Relaxed point defects in ZnSnN2 (I-42d)

Each is one defect in a periodic cell, named by the atoms that it adds and removes. Nearby atoms may have rearranged, and its site needn't be the most stable one. Unless it was free, the lattice is the bulk crystal's, which may come from another functional.

Zn in place of one N atom (N31Sn16Zn17, charge +2, atomic moments summing to 0.7 μB), loosely relaxed in r2SCAN:
64
Lattice="-9.4904 0 0 0 -9.4904 0 -4.7452 -4.7452 9.5746" pbc="T T T"
Sn -2.394 -7.095 0.004
Zn -4.767 -4.748 0.001
Sn -7.104 -2.38 0.014
Sn -7.246 -7.166 0.061
N -3.615 -8.279 1.178
N -5.944 -5.953 1.191
N -1.199 -5.887 1.189
N -8.318 -3.556 1.2
N -3.57 -3.53 1.18
N -5.845 -1.225 1.189
N -1.137 -1.107 1.197
Zn -9.292 -9.091 1.861
Sn -2.53 -9.513 2.382
Zn -4.755 -7.081 2.395
Sn -7.101 -4.736 2.391
Sn -2.405 -4.695 2.399
Zn -9.462 -2.429 2.42
Zn -4.745 -2.425 2.415
Sn -6.956 -9.572 2.472
Zn -9.66 -6.759 2.597
N -10.552 -8.398 3.433
N -8.278 -10.759 3.641
N -3.576 -10.736 3.617
N -5.87 -8.277 3.631
N -8.283 -5.898 3.644
N -3.539 -5.948 3.585
N -5.927 -3.558 3.613
N -10.684 -3.527 3.594
Zn -11.857 -11.876 4.816
Sn -9.444 -9.544 4.849
Sn -4.72 -9.509 4.827
Zn -11.856 -7.081 4.784
Zn -7.112 -7.128 4.8
Sn -4.735 -4.757 4.802
Sn -9.495 -4.685 4.832
Zn -7.084 -2.416 4.853
N -10.7 -10.685 5.998
N -5.947 -10.664 6.002
N -8.281 -8.298 5.994
N -3.461 -8.32 5.951
N -10.684 -5.936 5.966
N -5.935 -5.948 5.992
N -3.542 -3.567 5.996
N -8.312 -3.535 6.037
Sn -4.719 -7.181 7.126
Zn -7.15 -4.761 7.134
Sn -9.525 -11.853 7.247
Sn -4.716 -11.832 7.176
Zn -11.822 -9.488 7.203
Zn -7.122 -9.495 7.193
Sn -9.49 -7.113 7.183
Zn -11.846 -4.736 7.168
N -5.982 -13.009 8.325
N -13.02 -5.967 8.326
N -10.726 -13.065 8.417
N -13.045 -10.626 8.369
N -8.315 -10.637 8.396
N -10.665 -8.309 8.389
N -5.91 -8.323 8.372
N -8.292 -5.906 8.373
Zn -4.938 -4.917 9.115
Sn -7.113 -7.128 9.54
Zn -9.501 -4.743 9.537
Zn -14.217 -9.48 9.563

Sn in place of one N atom (N31Sn17Zn16, charge +1), loosely relaxed in r2SCAN:
64
Lattice="-9.4904 0 0 0 -9.4904 0 -4.7452 -4.7452 9.5746" pbc="T T T"
Sn -2.364 -7.091 0.027
Zn -9.448 -4.742 0.003
Sn -7.087 -2.374 0.004
Sn -8.845 -8.267 1.181
N -3.549 -8.307 1.198
N -5.836 -5.892 1.195
N -1.22 -5.835 1.238
N -8.291 -3.559 1.194
N -3.641 -3.549 1.199
N -1.214 -1.282 1.164
N -5.837 -1.233 1.191
Sn -2.371 -9.522 2.38
Zn -4.72 -7.119 2.399
Sn -7.096 -4.758 2.38
Sn -2.443 -4.65 2.423
Zn -9.448 -2.384 2.392
Zn -4.747 -2.395 2.433
Sn -6.989 -9.601 2.49
Zn -9.933 -6.793 2.851
N -3.53 -10.728 3.591
N -5.855 -8.296 3.629
N -8.311 -5.943 3.607
N -3.549 -5.93 3.605
N -5.922 -3.581 3.606
N -10.675 -3.508 3.592
N -8.259 -10.793 3.658
N -10.775 -8.348 3.719
Zn -11.838 -11.853 4.824
Sn -9.441 -9.532 4.785
Sn -4.674 -9.508 4.798
Zn -7.095 -7.147 4.779
Zn -2.416 -7.073 4.846
Sn -4.739 -4.754 4.821
Sn -9.486 -4.67 4.81
Zn -7.05 -2.405 4.819
N -10.644 -10.687 5.993
N -5.91 -10.668 5.975
N -8.27 -8.309 5.97
N -3.501 -8.296 5.98
N -5.937 -5.961 5.995
N -10.677 -5.901 5.969
N -8.239 -3.566 5.98
N -3.528 -3.561 6
Zn -11.791 -9.45 7.131
Sn -9.479 -7.11 7.142
Zn -7.153 -4.785 7.125
Sn -9.402 -11.843 7.161
Sn -4.696 -11.82 7.177
Zn -7.091 -9.498 7.15
Sn -4.743 -7.193 7.152
Zn -11.833 -4.72 7.183
N -10.574 -13.064 8.32
N -5.991 -13.019 8.288
N -13.006 -10.546 8.291
N -8.261 -10.634 8.381
N -5.922 -8.352 8.383
N -10.651 -8.292 8.358
N -13.049 -5.929 8.357
N -8.293 -5.929 8.36
Zn -5.165 -5.106 9.142
Sn -11.713 -11.747 9.432
Zn -9.476 -9.469 9.539
Sn -7.188 -7.208 9.543
Zn -9.464 -4.749 9.568

Sn in place of one N atom (N31Sn17Zn16, charge +3), loosely relaxed in r2SCAN:
64
Lattice="-9.4904 0 0 0 -9.4904 0 -4.7452 -4.7452 9.5746" pbc="T T T"
Sn -2.403 -7.074 0.002
Zn -9.478 -4.708 0.006
Sn -7.095 -2.384 0.008
N -3.588 -8.284 1.18
N -5.926 -5.935 1.222
N -1.242 -5.826 1.181
N -8.306 -3.553 1.203
N -3.573 -3.5 1.161
N -5.817 -1.26 1.188
N -1.067 -1.086 1.158
Sn -9.088 -8.703 1.478
Sn -2.458 -9.509 2.357
Zn -4.752 -7.124 2.403
Sn -7.093 -4.7 2.419
Sn -2.444 -4.653 2.403
Zn -9.441 -2.409 2.431
Zn -4.707 -2.414 2.422
Sn -6.915 -9.744 2.591
Zn -9.778 -6.569 2.7
N -10.415 -8.407 3.327
N -3.518 -10.719 3.598
N -5.866 -8.306 3.633
N -3.546 -5.946 3.577
N -5.885 -3.55 3.625
N -10.687 -3.516 3.584
N -8.24 -10.887 3.732
N -8.272 -5.873 3.663
Zn -11.84 -11.868 4.82
Sn -9.397 -9.577 4.812
Sn -4.676 -9.509 4.808
Zn -7.102 -7.142 4.79
Zn -2.392 -7.003 4.826
Sn -4.726 -4.761 4.82
Sn -9.494 -4.644 4.843
Zn -7.042 -2.455 4.911
N -3.423 -8.315 5.919
N -10.68 -10.678 5.986
N -5.92 -10.637 5.989
N -8.275 -8.306 5.975
N -5.925 -5.963 5.997
N -10.665 -5.92 5.969
N -3.527 -3.56 6.001
N -8.302 -3.548 6.063
Sn -4.707 -7.224 7.1
Zn -7.176 -4.792 7.118
Sn -9.497 -11.839 7.23
Sn -4.716 -11.814 7.151
Zn -11.791 -9.468 7.161
Zn -7.117 -9.49 7.175
Sn -9.479 -7.127 7.167
Zn -11.836 -4.734 7.168
N -6.041 -12.968 8.25
N -13.057 -10.569 8.33
N -13.016 -5.982 8.3
N -10.714 -13.06 8.42
N -8.317 -10.617 8.393
N -10.663 -8.311 8.376
N -5.905 -8.33 8.359
N -8.301 -5.911 8.373
Zn -5.053 -4.981 8.866
Sn -11.878 -11.75 9.514
Sn -7.102 -7.128 9.517
Zn -9.492 -9.462 9.563
Zn -9.495 -4.748 9.565

Sn in place of one N atom (N31Sn17Zn16, charge +5), loosely relaxed in r2SCAN:
64
Lattice="-9.4904 0 0 0 -9.4904 0 -4.7452 -4.7452 9.5746" pbc="T T T"
Sn -2.436 -7.082 0.01
Zn -4.751 -4.734 0.001
Zn -0.007 -4.745 0.005
N -5.818 -1.266 1.112
N -3.656 -8.275 1.176
N -5.931 -5.943 1.249
N -1.224 -5.888 1.185
N -8.331 -3.573 1.203
N -3.557 -3.545 1.163
N -1.184 -1.119 1.203
Sn -9.18 -9.127 1.811
Sn -2.586 -9.513 2.377
Zn -4.74 -7.087 2.427
Sn -7.135 -4.733 2.419
Sn -2.418 -4.699 2.405
Zn -9.531 -2.525 2.38
Zn -4.685 -2.503 2.394
Sn -6.541 -9.843 2.711
Zn -9.748 -6.669 2.657
N -8.407 -10.491 3.349
N -10.56 -8.405 3.381
N -3.624 -10.727 3.624
N -3.558 -5.934 3.598
N -10.702 -3.53 3.607
N -5.941 -3.53 3.602
N -5.821 -8.266 3.712
N -8.295 -5.915 3.66
Zn -7.13 -7.131 4.825
Zn -2.414 -6.991 4.85
Sn -9.51 -4.687 4.838
Sn -4.747 -4.748 4.812
Zn -2.387 -2.396 4.812
Sn -9.503 -9.487 4.879
Sn -4.623 -9.482 4.939
Zn -6.998 -2.487 4.941
N -10.718 -10.692 5.982
N -5.95 -10.64 5.999
N -8.293 -8.303 6.001
N -3.401 -8.287 6.022
N -10.678 -5.923 5.989
N -5.945 -5.945 5.99
N -3.556 -3.559 6.006
N -8.311 -3.511 5.994
Sn -4.741 -7.177 7.135
Zn -7.181 -4.768 7.109
Sn -9.501 -11.839 7.207
Sn -4.738 -11.839 7.18
Zn -11.802 -9.5 7.235
Zn -7.138 -9.491 7.202
Sn -9.505 -7.119 7.198
Zn -11.858 -4.739 7.158
N -6.048 -12.977 8.299
N -13.031 -5.96 8.329
N -10.699 -13.087 8.383
N -13.058 -10.663 8.412
N -8.339 -10.63 8.39
N -10.669 -8.326 8.405
N -5.907 -8.343 8.367
N -8.29 -5.908 8.355
Zn -5.009 -4.917 8.926
Sn -11.791 -11.804 9.535
Sn -7.123 -7.146 9.506
Zn -9.47 -4.743 9.506
Sn -11.884 -7.159 9.568

Sn in place of one N atom (N31Sn17Zn16, charge -1), loosely relaxed in r2SCAN:
64
Lattice="-9.4904 0 0 0 -9.4904 0 -4.7452 -4.7452 9.5746" pbc="T T T"
Sn -2.355 -7.117 0.039
Zn -9.484 -4.764 0.029
Sn -7.115 -2.381 0.005
Zn -4.743 -0.009 0.002
Sn -8.758 -8.286 1.194
N -3.568 -8.317 1.21
N -5.822 -5.871 1.22
N -1.268 -5.825 1.249
N -8.309 -3.573 1.21
N -3.662 -3.559 1.211
N -5.837 -1.268 1.197
N -1.272 -1.331 1.178
Sn -2.358 -9.522 2.38
Zn -4.742 -7.133 2.416
Sn -7.117 -4.773 2.407
Sn -2.469 -4.674 2.433
Zn -9.488 -2.387 2.392
Zn -4.748 -2.41 2.438
Sn -7.009 -9.617 2.486
Zn -9.766 -6.834 2.787
N -3.534 -10.736 3.589
N -5.863 -8.322 3.649
N -3.582 -5.935 3.631
N -5.931 -3.576 3.623
N -10.713 -3.517 3.608
N -8.282 -10.809 3.672
N -10.811 -8.332 3.732
N -8.302 -5.849 3.724
Zn -11.865 -11.86 4.837
Sn -9.473 -9.522 4.764
Sn -4.689 -9.543 4.8
Zn -7.118 -7.154 4.771
Zn -2.437 -7.089 4.85
Sn -4.765 -4.758 4.845
Sn -9.526 -4.651 4.848
Zn -7.075 -2.419 4.839
N -10.661 -10.686 5.996
N -5.919 -10.694 5.993
N -8.29 -8.327 5.975
N -3.536 -8.334 5.976
N -5.963 -5.976 6.002
N -10.708 -5.909 5.988
N -8.269 -3.55 6.009
N -3.547 -3.567 6.023
Zn -11.825 -9.463 7.136
Sn -4.782 -7.233 7.144
Sn -9.508 -7.128 7.144
Zn -7.174 -4.795 7.144
Sn -4.727 -11.855 7.227
Sn -9.419 -11.831 7.181
Zn -7.113 -9.523 7.159
Zn -11.866 -4.737 7.225
N -10.587 -13.056 8.328
N -6.051 -13.053 8.272
N -13.027 -10.558 8.308
N -13.054 -6.041 8.277
N -8.276 -10.643 8.407
N -5.96 -8.373 8.39
N -10.67 -8.315 8.364
N -8.328 -5.948 8.359
Zn -5.013 -5.071 9.246
Sn -11.724 -11.746 9.48
Zn -9.483 -9.469 9.554
Sn -7.213 -7.21 9.552

Sn in place of one N atom (N31Sn17Zn16, charge +2, atomic moments summing to 0.8 μB), loosely relaxed in r2SCAN:
64
Lattice="-9.4904 0 0 0 -9.4904 0 -4.7452 -4.7452 9.5746" pbc="T T T"
Sn -2.39 -7.089 0.018
Zn -9.47 -4.731 0.005
Sn -7.092 -2.381 0.005
Sn -8.815 -8.302 1.217
N -3.566 -8.305 1.195
N -5.854 -5.898 1.214
N -1.223 -5.85 1.222
N -8.301 -3.563 1.194
N -3.623 -3.543 1.19
N -5.84 -1.24 1.192
N -1.184 -1.238 1.166
Sn -2.401 -9.528 2.372
Zn -4.727 -7.129 2.411
Sn -7.103 -4.735 2.399
Sn -2.442 -4.655 2.421
Zn -9.452 -2.389 2.398
Zn -4.739 -2.402 2.431
Sn -6.971 -9.653 2.536
Zn -9.904 -6.732 2.827
N -3.53 -10.73 3.595
N -10.697 -8.348 3.623
N -5.858 -8.303 3.636
N -8.302 -5.931 3.622
N -3.546 -5.939 3.596
N -5.912 -3.574 3.613
N -10.675 -3.514 3.59
N -8.263 -10.823 3.679
Zn -11.842 -11.863 4.821
Sn -9.43 -9.541 4.791
Sn -4.676 -9.515 4.806
Zn -7.093 -7.148 4.788
Zn -2.388 -7.075 4.814
Sn -4.734 -4.761 4.819
Sn -9.489 -4.667 4.825
Zn -7.046 -2.422 4.844
N -10.656 -10.686 5.986
N -5.916 -10.665 5.985
N -8.273 -8.308 5.971
N -3.476 -8.296 5.954
N -5.934 -5.96 5.998
N -10.679 -5.91 5.969
N -8.248 -3.57 6.008
N -3.529 -3.563 6
Zn -11.788 -9.443 7.121
Sn -4.73 -7.198 7.136
Sn -9.481 -7.114 7.147
Zn -7.152 -4.795 7.135
Sn -9.422 -11.843 7.168
Sn -4.709 -11.832 7.17
Zn -7.098 -9.493 7.155
Zn -11.843 -4.731 7.175
N -10.621 -13.056 8.346
N -5.993 -13.017 8.306
N -13.034 -10.536 8.283
N -13.041 -5.94 8.348
N -8.283 -10.629 8.382
N -10.656 -8.302 8.363
N -5.92 -8.343 8.373
N -8.304 -5.922 8.367
Zn -5.14 -5.095 9.116
Sn -11.717 -11.669 9.4
Zn -9.473 -9.46 9.542
Sn -7.171 -7.187 9.534
Zn -9.481 -4.748 9.57

Sn in place of one N atom (N31Sn17Zn16, charge +4, atomic moments summing to 0.7 μB), loosely relaxed in r2SCAN:
64
Lattice="-9.4904 0 0 0 -9.4904 0 -4.7452 -4.7452 9.5746" pbc="T T T"
Sn -2.418 -7.07 0.006
Zn -9.48 -4.719 0.008
N -3.608 -8.28 1.18
N -5.917 -5.93 1.233
N -1.224 -5.854 1.185
N -8.309 -3.556 1.199
N -3.558 -3.507 1.163
N -5.819 -1.251 1.16
N -1.089 -1.087 1.17
Sn -9.164 -8.835 1.539
Sn -2.504 -9.515 2.365
Zn -4.74 -7.105 2.412
Sn -7.101 -4.704 2.419
Sn -2.426 -4.663 2.405
Zn -9.456 -2.434 2.412
Zn -4.702 -2.436 2.411
Sn -6.817 -9.743 2.607
Zn -9.765 -6.597 2.702
N -10.443 -8.421 3.331
N -3.548 -10.728 3.605
N -5.855 -8.283 3.65
N -3.544 -5.938 3.583
N -10.682 -3.512 3.587
N -5.9 -3.538 3.614
N -8.262 -10.806 3.662
N -8.272 -5.879 3.663
Zn -11.848 -11.874 4.815
Sn -9.422 -9.546 4.832
Sn -4.668 -9.507 4.836
Zn -7.109 -7.127 4.805
Zn -2.402 -6.991 4.84
Sn -4.731 -4.747 4.812
Sn -9.493 -4.65 4.839
Zn -7.045 -2.429 4.882
N -3.415 -8.317 5.938
N -10.688 -10.68 5.981
N -5.928 -10.636 5.993
N -8.275 -8.299 5.983
N -5.923 -5.95 5.997
N -10.662 -5.916 5.97
N -3.533 -3.554 6.002
N -8.293 -3.524 6.031
Sn -4.712 -7.22 7.098
Zn -7.176 -4.774 7.105
Sn -9.486 -11.831 7.214
Sn -4.72 -11.816 7.157
Zn -11.789 -9.476 7.176
Zn -7.119 -9.487 7.181
Sn -9.483 -7.119 7.174
Zn -11.839 -4.731 7.156
N -6.029 -12.961 8.281
N -13.01 -5.982 8.293
N -10.696 -13.068 8.399
N -13.051 -10.604 8.366
N -8.322 -10.613 8.393
N -10.661 -8.313 8.38
N -5.898 -8.334 8.361
N -8.287 -5.904 8.363
Zn -5.044 -4.983 8.835
Sn -11.813 -11.753 9.507
Sn -7.101 -7.132 9.51
Zn -9.477 -4.744 9.54
Zn -9.486 -9.452 9.567
Sn -11.85 -7.139 9.571

Sn in place of one Zn atom (N32Sn17Zn15, charge +2), loosely relaxed in r2SCAN:
64
Lattice="-9.4904 0 0 0 -9.4904 0 -4.7452 -4.7452 9.5746" pbc="T T T"
Sn -2.421 -7.068 0.018
Zn -9.492 -4.748 0.009
Sn -7.075 -2.422 0.021
N -8.299 -8.301 1.193
N -3.585 -8.305 1.185
N -5.912 -5.927 1.208
N -1.173 -5.933 1.199
N -8.324 -3.559 1.198
N -3.583 -3.564 1.208
N -5.909 -1.185 1.188
N -1.196 -1.192 1.197
Sn -7.076 -9.517 2.426
Sn -2.42 -9.465 2.427
Zn -9.515 -7.083 2.431
Zn -4.744 -7.11 2.399
Sn -7.12 -4.746 2.405
Sn -2.376 -4.746 2.406
Zn -9.47 -2.405 2.428
Zn -4.75 -2.382 2.402
N -8.308 -10.69 3.584
N -3.567 -10.703 3.592
N -10.676 -8.291 3.58
N -5.928 -8.278 3.589
N -8.304 -5.953 3.592
N -3.559 -5.953 3.593
N -10.68 -3.537 3.589
N -5.938 -3.539 3.592
Sn -9.492 -9.49 4.787
Sn -4.747 -9.489 4.783
Zn -7.123 -7.118 4.787
Zn -2.372 -7.114 4.782
Sn -9.493 -4.745 4.782
Sn -4.748 -4.745 4.778
Zn -11.86 -2.374 4.786
Zn -7.121 -2.377 4.784
N -10.699 -10.675 5.976
N -5.962 -10.665 5.977
N -8.287 -8.303 5.978
N -3.533 -8.312 5.979
N -10.701 -5.929 5.978
N -5.947 -5.926 5.986
N -8.288 -3.559 5.979
N -3.55 -3.563 5.987
Sn -4.724 -11.816 7.137
Sn -4.774 -7.165 7.138
Zn -7.156 -4.769 7.137
Zn -11.834 -4.723 7.139
Sn -9.495 -11.862 7.162
Zn -11.854 -9.492 7.169
Zn -7.129 -9.487 7.169
Sn -9.493 -7.117 7.161
N -10.679 -13.068 8.372
N -5.94 -13.04 8.372
N -13.056 -10.652 8.38
N -8.316 -10.652 8.36
N -10.669 -8.326 8.364
N -5.929 -8.328 8.385
N -13.049 -5.942 8.373
N -8.309 -5.913 8.37
Sn -11.818 -11.818 9.547
Sn -7.169 -7.162 9.547
Zn -9.491 -9.491 9.573
Zn -9.492 -4.745 9.561
Sn -4.749 -4.746 9.569

Zn in place of one Sn atom (N64Sn31Zn33, charge -2), relaxed in r2SCAN:
128
Lattice="9.4904 9.4904 0 -9.4904 9.4904 0 0 9.4904 9.5746" pbc="T T T"
Zn -4.745 4.746 0
Zn 4.745 4.744 0
Sn -7.112 7.127 0.016
Sn 7.119 7.13 0.013
Zn -4.749 9.488 0.008
Zn 4.751 9.492 0.008
Sn -7.119 11.847 0.014
Sn 7.112 11.854 0.015
Zn 0 18.981 0.009
N -1.166 3.564 1.189
N -3.57 5.936 1.197
N 1.17 5.932 1.199
N -5.924 8.323 1.206
N -1.172 8.304 1.196
N 3.569 8.298 1.19
N -8.322 10.676 1.202
N -3.569 10.684 1.194
N 1.173 10.678 1.2
N 5.923 10.66 1.207
N -1.169 13.049 1.195
N 3.57 13.048 1.195
N -5.915 13.052 1.194
N -3.576 15.419 1.197
N 1.165 15.42 1.193
N -1.172 17.797 1.196
Sn 2.369 4.744 2.395
Zn -4.754 7.124 2.39
Zn -0.003 7.114 2.394
Zn 4.749 7.122 2.393
Sn -2.379 9.489 2.389
Sn 2.379 9.49 2.389
Zn -4.75 11.857 2.394
Zn 0.003 11.867 2.394
Zn 4.753 11.858 2.39
Sn -2.37 14.234 2.395
Sn 2.371 14.244 2.392
Sn 7.119 14.228 2.391
Zn 0.02 16.646 2.434
Zn -0.023 21.316 2.434
Sn -2.31 19.006 2.452
Sn 2.307 18.953 2.455
N -1.186 5.944 3.593
N -3.559 8.292 3.593
N 1.187 8.291 3.589
N -5.931 10.697 3.579
N -1.186 10.69 3.589
N 3.559 10.69 3.592
N -8.299 13.04 3.588
N -3.561 13.032 3.59
N 1.186 13.038 3.594
N 5.931 13.035 3.594
N -5.93 15.438 3.589
N -1.192 15.43 3.586
N 3.558 15.439 3.595
N -3.56 17.774 3.576
N 1.154 17.769 3.62
N -1.159 20.191 3.615
Sn 0 9.489 4.787
Zn -2.374 11.864 4.789
Zn 2.375 11.865 4.786
Sn -4.745 14.235 4.793
Sn 4.745 14.235 4.782
Sn 0.004 14.255 4.793
Zn -7.115 16.606 4.789
Zn 2.328 16.649 4.77
Zn 7.116 16.606 4.786
Zn -2.33 16.654 4.805
Sn -4.725 18.975 4.781
Zn 0 18.982 4.787
Sn 4.725 18.984 4.782
Zn -2.327 21.313 4.768
Zn 2.333 21.309 4.807
Sn -0.004 23.706 4.793
N -1.2 8.304 5.987
N -3.547 10.677 5.98
N 1.2 10.678 5.984
N -5.946 13.05 5.983
N -1.199 13.05 5.984
N 3.543 13.051 5.987
N -8.291 15.423 5.98
N -3.542 15.424 5.978
N 1.207 15.421 5.996
N 5.948 15.42 5.984
N -5.943 17.796 5.983
N -1.208 17.823 5.958
N 3.552 17.791 5.992
N 1.212 20.136 5.957
N -3.549 20.172 5.984
N -1.206 22.541 5.998
Sn -0.025 16.671 7.122
Zn -2.334 18.959 7.139
Zn 2.336 19.002 7.142
Sn 0.028 21.289 7.121
Zn -2.376 9.493 7.181
Sn 0 11.868 7.186
Zn -2.367 14.244 7.185
Zn 2.368 14.238 7.181
Sn -4.737 16.609 7.183
Sn 4.746 16.61 7.18
Zn -7.115 18.978 7.181
Sn -4.745 21.348 7.179
Sn 4.738 21.352 7.183
Zn -2.368 23.721 7.181
Zn 2.367 23.718 7.185
Sn 0.001 26.092 7.186
N -1.187 10.663 8.377
N -3.555 13.062 8.378
N 1.194 13.058 8.383
N -5.934 15.411 8.379
N -1.167 15.414 8.368
N 3.562 15.405 8.379
N -8.303 17.809 8.377
N -3.56 17.816 8.382
N 1.186 17.811 8.377
N 5.932 17.811 8.378
N 3.563 20.147 8.385
N -5.932 20.15 8.378
N -1.183 20.151 8.375
N 1.17 22.548 8.369
N -3.562 22.556 8.379
N -1.193 24.902 8.383
Zn -0.001 14.24 9.566
Sn -2.363 16.602 9.558
Sn 2.359 16.608 9.562
Zn 0.001 18.981 9.565
Sn -2.358 21.351 9.561
Sn 2.364 21.359 9.56
Zn 0.003 23.721 9.567
